Relaxed structures: P4/mbm Hf3Ge2(100) on Pnma GeS(100)

3 cells of Hf3Ge2(100) on 5 of GeS(100), with [001] along [010]; the film is strained by +3.7% and −2.2% in the plane and +0.1% along its normal. The learned potential PET-MAD placed the film on the substrate, for up to three pairs of terminations. DFT then relaxed up to 6 Å on each side of the interface, with the rest of the substrate held and the rest of the film rigid, and the same atoms of each slab alone.

The interface (74 Ge, 36 Hf and 50 S atoms), relaxed in r2SCAN+rVV10:
160
Lattice="3.6021 0 0 0 22.0465 0 0 0 53.76" pbc="T T F"
Ge 2.701 2.646 7.386
Ge 2.701 7.055 7.386
Ge 2.701 11.465 7.386
Ge 2.701 15.874 7.386
Ge 2.701 20.283 7.386
S 0.903 4.247 7.697
S 0.903 8.656 7.697
S 0.903 13.065 7.697
S 0.903 17.475 7.697
S 0.903 21.884 7.697
S 2.705 2.056 9.728
S 2.705 6.465 9.728
S 2.705 10.875 9.728
S 2.705 15.284 9.728
S 2.705 19.693 9.728
Ge 0.904 0.457 10.029
Ge 0.904 4.867 10.029
Ge 0.904 9.276 10.029
Ge 0.904 13.685 10.029
Ge 0.904 18.095 10.029
Ge 2.702 3.83 12.751
Ge 2.702 8.239 12.751
Ge 2.702 12.649 12.751
Ge 2.702 17.058 12.751
Ge 2.702 21.468 12.751
S 0.9 2.235 13.046
S 0.9 6.644 13.046
S 0.9 11.054 13.046
S 0.9 15.463 13.046
S 0.9 19.872 13.046
S 2.702 0.03 15.116
S 2.702 4.44 15.116
S 2.702 8.849 15.116
S 2.702 13.258 15.116
S 2.702 17.668 15.116
Ge 0.9 1.626 15.411
Ge 0.9 6.035 15.411
Ge 0.9 10.444 15.411
Ge 0.9 14.854 15.411
Ge 0.9 19.263 15.411
Ge 2.702 2.784 18.01
Ge 2.702 7.193 18.01
Ge 2.702 11.602 18.01
Ge 2.702 16.012 18.01
Ge 2.702 20.421 18.01
S 0.9 4.379 18.306
S 0.9 8.788 18.306
S 0.9 13.198 18.306
S 0.9 17.607 18.306
S 0.9 22.016 18.306
S 2.702 2.174 20.375
S 2.702 6.584 20.375
S 2.702 10.993 20.375
S 2.702 15.402 20.375
S 2.702 19.811 20.375
Ge 0.9 0.579 20.671
Ge 0.9 4.988 20.671
Ge 0.9 9.398 20.671
Ge 0.9 13.807 20.671
Ge 0.9 18.216 20.671
Ge 2.702 3.83 23.27
Ge 2.702 8.239 23.27
Ge 2.702 12.649 23.27
Ge 2.702 17.058 23.27
Ge 2.702 21.468 23.27
S 0.9 2.235 23.565
S 0.9 6.644 23.565
S 0.9 11.054 23.565
S 0.9 15.463 23.565
S 0.9 19.872 23.565
S 2.702 0.03 25.635
S 2.702 4.44 25.635
S 2.702 8.849 25.635
S 2.702 13.258 25.635
S 2.702 17.668 25.635
Ge 0.9 1.626 25.93
Ge 0.9 6.035 25.93
Ge 0.9 10.444 25.93
Ge 0.9 14.854 25.93
Ge 0.9 19.263 25.93
Ge 2.666 11.685 28.091
Ge 2.671 16.387 28.241
Ge 2.842 2.853 28.262
Ge 2.677 7.266 28.558
S 1.002 4.452 28.687
S 0.867 13.212 28.734
Ge 2.661 20.776 28.691
S 0.863 0.242 28.809
S 0.874 8.735 28.821
S 0.869 17.638 29.061
S 2.639 10.816 30.434
S 2.782 2.535 30.742
Ge 0.838 12.235 30.909
Ge 0.984 4.165 31.041
S 2.608 6.378 31.169
S 2.544 20.551 31.39
S 2.52 14.919 32.155
Ge 2.498 18.317 32.21
Ge 0.694 9.022 32.413
Ge 0.425 1.402 32.519
Hf 0.764 6.259 32.936
Hf 0.74 20.935 33.111
Hf 0.713 13.643 33.229
Ge 0.643 3.581 34.038
Ge 0.689 10.947 34.062
Ge 0.69 18.247 34.084
Hf 2.496 8.792 34.53
Hf 2.492 16.097 34.463
Hf 2.399 1.485 34.622
Hf 2.478 5.03 35.499
Hf 2.492 12.343 35.59
Hf 2.479 19.732 35.561
Ge 0.686 7.187 35.769
Ge 0.689 14.574 35.796
Ge 0.633 21.901 35.803
Hf 0.683 17.295 36.744
Hf 0.659 2.603 36.762
Hf 0.683 9.934 36.763
Ge 0.674 5.302 37.657
Ge 0.682 12.651 37.695
Ge 0.678 20.003 37.687
Hf 2.481 7.502 37.929
Hf 2.482 14.848 37.946
Hf 2.465 0.154 37.953
Hf 2.478 3.811 39.101
Hf 2.478 11.16 39.101
Hf 2.478 18.509 39.101
Ge 0.676 1.631 39.349
Ge 0.676 8.98 39.349
Ge 0.676 16.329 39.349
Hf 0.679 6.288 40.294
Hf 0.679 13.637 40.294
Hf 0.679 20.986 40.294
Ge 0.677 3.592 41.243
Ge 0.677 10.94 41.243
Ge 0.677 18.289 41.243
Hf 2.478 1.406 41.489
Hf 2.478 8.755 41.489
Hf 2.478 16.104 41.489
Hf 2.478 5.082 42.694
Hf 2.478 12.431 42.694
Hf 2.478 19.78 42.694
Ge 0.677 7.261 42.911
Ge 0.677 14.61 42.911
Ge 0.677 21.959 42.911
Hf 0.674 2.608 43.79
Hf 0.674 9.957 43.79
Hf 0.674 17.305 43.79
Ge 0.676 5.305 44.903
Ge 0.676 12.654 44.903
Ge 0.676 20.003 44.903
Hf 2.476 0.205 45.041
Hf 2.476 7.554 45.041
Hf 2.476 14.903 45.041
Hf 2.474 3.622 46.031
Hf 2.474 10.971 46.031
Hf 2.474 18.32 46.031
Ge 0.674 1.689 46.427
Ge 0.674 9.038 46.427
Ge 0.674 16.387 46.427

The strained slab of P4/mbm Hf3Ge2(100) alone (24 Ge and 36 Hf atoms), relaxed in r2SCAN+rVV10:
60
Lattice="3.6021 0 0 0 22.0465 0 0 0 26.88" pbc="T T F"
Hf 0.67 6.216 6.905
Hf 0.67 13.564 6.904
Hf 0.67 20.913 6.905
Ge 0.67 3.483 7.589
Ge 0.67 10.832 7.589
Ge 0.67 18.181 7.589
Hf 2.471 1.338 7.948
Hf 2.471 8.687 7.948
Hf 2.471 16.036 7.948
Hf 2.471 4.993 9.091
Hf 2.471 12.342 9.091
Hf 2.471 19.691 9.091
Ge 0.67 7.201 9.377
Ge 0.67 14.55 9.377
Ge 0.67 21.898 9.377
Hf 0.67 2.541 10.295
Hf 0.67 9.89 10.295
Hf 0.67 17.239 10.295
Ge 0.67 5.244 11.243
Ge 0.67 12.593 11.243
Ge 0.67 19.942 11.243
Hf 2.471 0.099 11.507
Hf 2.471 7.448 11.507
Hf 2.471 14.797 11.507
Hf 2.471 3.762 12.66
Hf 2.471 11.11 12.66
Hf 2.471 18.459 12.66
Ge 0.67 1.582 12.909
Ge 0.67 8.931 12.909
Ge 0.67 16.279 12.909
Hf 0.672 6.239 13.854
Hf 0.672 13.588 13.854
Hf 0.672 20.936 13.854
Ge 0.67 3.542 14.803
Ge 0.67 10.891 14.803
Ge 0.67 18.24 14.803
Hf 2.471 1.356 15.049
Hf 2.471 8.705 15.049
Hf 2.471 16.054 15.049
Hf 2.471 5.032 16.254
Hf 2.471 12.381 16.254
Hf 2.471 19.73 16.254
Ge 0.67 7.212 16.471
Ge 0.67 14.561 16.471
Ge 0.67 21.909 16.471
Hf 0.667 2.558 17.35
Hf 0.667 9.907 17.35
Hf 0.667 17.256 17.35
Ge 0.669 5.255 18.463
Ge 0.669 12.604 18.463
Ge 0.669 19.953 18.463
Hf 2.469 0.155 18.6
Hf 2.469 7.504 18.6
Hf 2.469 14.853 18.6
Hf 2.468 3.573 19.59
Hf 2.468 10.921 19.59
Hf 2.468 18.27 19.59
Ge 0.668 1.639 19.987
Ge 0.668 8.988 19.987
Ge 0.668 16.337 19.987

The interface (74 Ge, 36 Hf and 50 S atoms), relaxed in r2SCAN+rVV10:
160
Lattice="3.6021 0 0 0 22.0465 0 0 0 53.76" pbc="T T F"
Ge 2.701 2.646 6.969
Ge 2.701 7.055 6.969
Ge 2.701 11.465 6.969
Ge 2.701 15.874 6.969
Ge 2.701 20.283 6.969
S 0.903 4.247 7.279
S 0.903 8.656 7.279
S 0.903 13.065 7.279
S 0.903 17.475 7.279
S 0.903 21.884 7.279
S 2.705 2.056 9.31
S 2.705 6.465 9.31
S 2.705 10.875 9.31
S 2.705 15.284 9.31
S 2.705 19.693 9.31
Ge 0.904 0.457 9.612
Ge 0.904 4.867 9.612
Ge 0.904 9.276 9.612
Ge 0.904 13.685 9.612
Ge 0.904 18.095 9.612
Ge 2.702 3.83 12.333
Ge 2.702 8.239 12.333
Ge 2.702 12.649 12.333
Ge 2.702 17.058 12.333
Ge 2.702 21.468 12.333
S 0.9 2.235 12.629
S 0.9 6.644 12.629
S 0.9 11.054 12.629
S 0.9 15.463 12.629
S 0.9 19.872 12.629
S 2.702 0.03 14.698
S 2.702 4.44 14.698
S 2.702 8.849 14.698
S 2.702 13.258 14.698
S 2.702 17.668 14.698
Ge 0.9 1.626 14.994
Ge 0.9 6.035 14.994
Ge 0.9 10.444 14.994
Ge 0.9 14.854 14.994
Ge 0.9 19.263 14.994
Ge 2.702 2.784 17.593
Ge 2.702 7.193 17.593
Ge 2.702 11.602 17.593
Ge 2.702 16.012 17.593
Ge 2.702 20.421 17.593
S 0.9 4.379 17.888
S 0.9 8.788 17.888
S 0.9 13.198 17.888
S 0.9 17.607 17.888
S 0.9 22.016 17.888
S 2.702 2.174 19.958
S 2.702 6.584 19.958
S 2.702 10.993 19.958
S 2.702 15.402 19.958
S 2.702 19.811 19.958
Ge 0.9 0.579 20.253
Ge 0.9 4.988 20.253
Ge 0.9 9.398 20.253
Ge 0.9 13.807 20.253
Ge 0.9 18.216 20.253
Ge 2.702 3.83 22.852
Ge 2.702 8.239 22.852
Ge 2.702 12.649 22.852
Ge 2.702 17.058 22.852
Ge 2.702 21.468 22.852
S 0.9 2.235 23.148
S 0.9 6.644 23.148
S 0.9 11.054 23.148
S 0.9 15.463 23.148
S 0.9 19.872 23.148
S 2.702 0.03 25.217
S 2.702 4.44 25.217
S 2.702 8.849 25.217
S 2.702 13.258 25.217
S 2.702 17.668 25.217
Ge 0.9 1.626 25.513
Ge 0.9 6.035 25.513
Ge 0.9 10.444 25.513
Ge 0.9 14.854 25.513
Ge 0.9 19.263 25.513
Ge 2.706 7.589 27.556
Ge 2.698 11.934 27.63
Ge 2.701 20.861 27.608
Ge 2.709 16.276 27.986
S 0.906 8.935 28.2
S 0.908 17.814 28.197
S 0.9 0.175 28.308
S 0.896 13.194 28.412
Ge 2.709 3.47 28.969
S 0.908 4.995 29.614
S 2.706 15.796 30.455
S 2.71 2.409 31.125
Ge 0.909 0.73 31.318
Ge 0.909 9.946 31.318
Ge 0.909 18.098 31.267
Ge 0.905 14.5 31.4
S 2.71 11.579 31.56
S 2.709 19.694 31.901
Ge 0.908 5.03 31.981
S 2.709 6.536 32.334
Ge 0.908 16.426 33.499
Ge 0.909 1.522 33.734
Hf 2.71 3.608 33.711
Ge 0.909 8.996 33.677
Hf 2.71 10.997 33.96
Hf 2.709 18.433 34.027
Hf 2.71 7.331 34.877
Hf 2.71 14.895 34.987
Hf 2.71 0.055 35.106
Ge 0.909 5.136 35.209
Ge 0.909 12.65 35.183
Ge 0.908 19.929 35.322
Hf 0.909 2.519 36.241
Hf 0.909 9.872 36.28
Hf 0.908 17.196 36.258
Ge 0.909 7.148 37.081
Ge 0.909 14.501 37.125
Ge 0.909 21.849 37.192
Hf 2.71 4.953 37.366
Hf 2.71 12.321 37.38
Hf 2.71 19.668 37.45
Hf 2.71 1.297 38.566
Hf 2.71 8.61 38.551
Hf 2.71 15.98 38.554
Ge 0.908 3.494 38.823
Ge 0.908 10.843 38.823
Ge 0.908 18.192 38.823
Hf 0.911 6.186 39.768
Hf 0.911 13.535 39.768
Hf 0.911 20.884 39.768
Ge 0.908 1.534 40.716
Ge 0.908 8.883 40.716
Ge 0.908 16.232 40.716
Hf 2.709 3.72 40.963
Hf 2.709 11.069 40.963
Hf 2.709 18.417 40.963
Hf 2.709 0.038 42.109
Hf 2.709 7.387 42.109
Hf 2.709 14.736 42.109
Ge 0.909 5.205 42.364
Ge 0.909 12.554 42.364
Ge 0.909 19.903 42.364
Hf 0.905 2.517 43.313
Hf 0.905 9.866 43.313
Hf 0.905 17.215 43.313
Ge 0.906 7.196 44.245
Ge 0.906 14.544 44.245
Ge 0.906 21.893 44.245
Hf 2.709 4.992 44.517
Hf 2.709 12.341 44.517
Hf 2.709 19.69 44.517
Hf 2.707 1.339 45.679
Hf 2.707 8.688 45.679
Hf 2.707 16.036 45.679
Ge 0.906 3.47 45.967
Ge 0.906 10.819 45.967
Ge 0.906 18.168 45.967
Hf 0.905 6.168 46.73
Hf 0.905 13.517 46.73
Hf 0.905 20.866 46.73

The strained slab of P4/mbm Hf3Ge2(100) alone (24 Ge and 36 Hf atoms), relaxed in r2SCAN+rVV10:
60
Lattice="3.6021 0 0 0 22.0465 0 0 0 26.88" pbc="T T F"
Ge 0.911 16.187 6.85
Ge 0.911 1.489 6.85
Ge 0.911 8.838 6.85
Hf 2.712 3.397 7.316
Hf 2.712 10.746 7.316
Hf 2.712 18.095 7.316
Hf 2.713 0.03 8.255
Hf 2.713 7.379 8.255
Hf 2.713 14.727 8.255
Ge 0.911 5.124 8.407
Ge 0.911 12.473 8.407
Ge 0.911 19.822 8.407
Hf 0.911 2.405 9.53
Hf 0.911 9.754 9.53
Hf 0.911 17.103 9.53
Ge 0.911 7.048 10.394
Ge 0.911 14.397 10.394
Ge 0.911 21.746 10.394
Hf 2.712 4.859 10.629
Hf 2.712 12.208 10.629
Hf 2.712 19.556 10.629
Hf 2.712 1.168 11.835
Hf 2.712 8.517 11.835
Hf 2.712 15.866 11.835
Ge 0.911 3.401 12.079
Ge 0.911 10.75 12.079
Ge 0.911 18.099 12.079
Hf 0.913 6.093 13.024
Hf 0.913 13.442 13.024
Hf 0.913 20.791 13.024
Ge 0.911 1.441 13.973
Ge 0.911 8.79 13.973
Ge 0.911 16.138 13.973
Hf 2.712 3.626 14.219
Hf 2.712 10.975 14.219
Hf 2.712 18.324 14.219
Hf 2.712 7.293 15.365
Hf 2.712 14.642 15.365
Hf 2.712 21.991 15.365
Ge 0.912 5.112 15.62
Ge 0.912 12.46 15.62
Ge 0.912 19.809 15.62
Hf 0.908 2.424 16.569
Hf 0.908 9.772 16.569
Hf 0.908 17.121 16.569
Ge 0.909 7.102 17.501
Ge 0.909 14.451 17.501
Ge 0.909 21.8 17.501
Hf 2.711 4.899 17.772
Hf 2.711 12.248 17.772
Hf 2.711 19.597 17.772
Hf 2.71 1.245 18.935
Hf 2.71 8.594 18.935
Hf 2.71 15.943 18.935
Ge 0.909 3.377 19.223
Ge 0.909 10.726 19.223
Ge 0.909 18.075 19.223
Hf 0.908 6.075 19.986
Hf 0.908 13.424 19.986
Hf 0.908 20.773 19.986
